Relaxed surfaces of Bi2TiHgO6 (R3)

Miller indices refer to the conventional cell with roughly a = 5.8 Å, c = 14.4 Å. A slab's termination, or an adsorbate's site, needn't be the most stable one. Unless it was free, the lattice is the bulk crystal's, which may come from another functional.

A (11-20) slab (8 Bi, 4 Hg, 24 O and 4 Ti atoms), relaxed in r2SCAN+rVV10 with the first 17 atoms held:
40
Lattice="5.818 0 0 -0.0078 8.2307 0 0 0 26.5851" pbc="T T F"
O 3.574 6.13 11.108
O 5.07 4.017 11.234
Bi 3.05 0.1 11.918
Hg 0.051 2.095 11.918
Bi 2.962 4.156 11.918
Ti 5.528 5.972 11.918
O 5.243 7.755 12.426
O 1.083 5.412 13.067
O 3.488 2.016 13.172
O 4.259 5.163 13.413
O 0.669 2.015 14.019
O 2.157 8.132 14.145
Bi 0.057 0.04 14.829
Ti 2.623 1.857 14.829
Bi 0.137 4.215 14.829
Hg 2.956 6.211 14.829
O 2.338 3.64 15.337
O 2.186 0.074 8.131
O 3.935 2.85 8.124
O 0.799 2.229 8.203
Bi 0.072 0.337 8.897
Ti 2.671 2.074 8.996
Bi 5.801 4.082 9.055
Hg 2.841 6.785 9.291
O 2.024 3.723 9.817
O 3.982 1.267 10.233
O 0.476 6.262 10.276
O 1.271 0.982 10.503
O 3.962 1.203 15.985
O 0.573 6.203 16.037
O 1.432 0.974 16.362
O 3.764 6.508 16.854
O 5.26 4.008 17.188
Bi 2.967 0.105 17.719
Hg 5.605 2.074 17.686
Ti 0.038 6.5 17.884
Bi 3.274 4.776 18.058
O 5.397 0.045 18.168
O 1.73 6.465 18.548
O 4.741 5.726 19.153

A (11-20) slab (12 Bi, 6 Hg, 36 O and 6 Ti atoms), relaxed in r2SCAN+rVV10 with the first 22 atoms held:
60
Lattice="5.818 0 0 -0.0078 8.2307 0 0 0 32.4071" pbc="T T F"
O 3.488 2.016 13.172
O 4.259 5.163 13.413
O 0.669 2.015 14.019
O 2.157 8.132 14.145
Bi 0.057 0.04 14.829
Ti 2.623 1.857 14.829
Bi 0.137 4.215 14.829
Hg 2.956 6.211 14.829
O 2.338 3.64 15.337
O 3.996 1.297 15.978
O 0.575 6.131 16.083
O 1.354 1.047 16.324
O 3.574 6.13 16.93
O 5.07 4.017 17.056
Bi 3.05 0.1 17.74
Hg 0.051 2.095 17.74
Bi 2.962 4.156 17.74
Ti 5.528 5.972 17.74
O 5.243 7.755 18.248
O 1.083 5.412 18.889
O 3.488 2.016 18.994
O 4.259 5.163 19.235
O 2.245 0.141 8.163
O 0.945 2.296 8.159
O 4.097 2.847 8.16
Bi 0.153 0.41 8.936
Bi 0.021 4.096 8.863
Ti 2.746 2.173 9.057
Hg 2.927 6.862 9.285
O 2.135 3.832 9.772
O 4.002 1.319 10.315
O 0.494 6.552 10.267
O 1.315 1.151 10.529
O 5.189 4.051 10.933
O 3.608 6.065 11.024
Ti 5.534 6.067 11.799
Bi 2.863 4.209 11.917
Bi 3.041 0.19 11.983
Hg 5.801 2.212 11.962
O 5.164 7.764 12.532
O 1.107 5.36 12.922
O 0.664 2.101 19.884
O 2.077 8.178 19.886
Hg 2.888 6.25 20.472
Bi 0.019 0.052 20.608
Ti 2.552 1.94 20.638
Bi 0.165 4.311 20.767
O 2.336 3.711 21.202
O 3.893 1.235 21.8
O 0.527 6.289 21.837
O 1.387 0.999 22.138
O 3.656 6.51 22.576
O 5.3 4.074 23.065
Bi 2.93 0.116 23.47
Hg 5.575 2.105 23.49
Ti 5.767 6.507 23.706
Bi 3.151 4.816 23.815
O 5.345 0.068 23.937
O 1.629 6.404 24.369
O 4.577 5.811 24.938
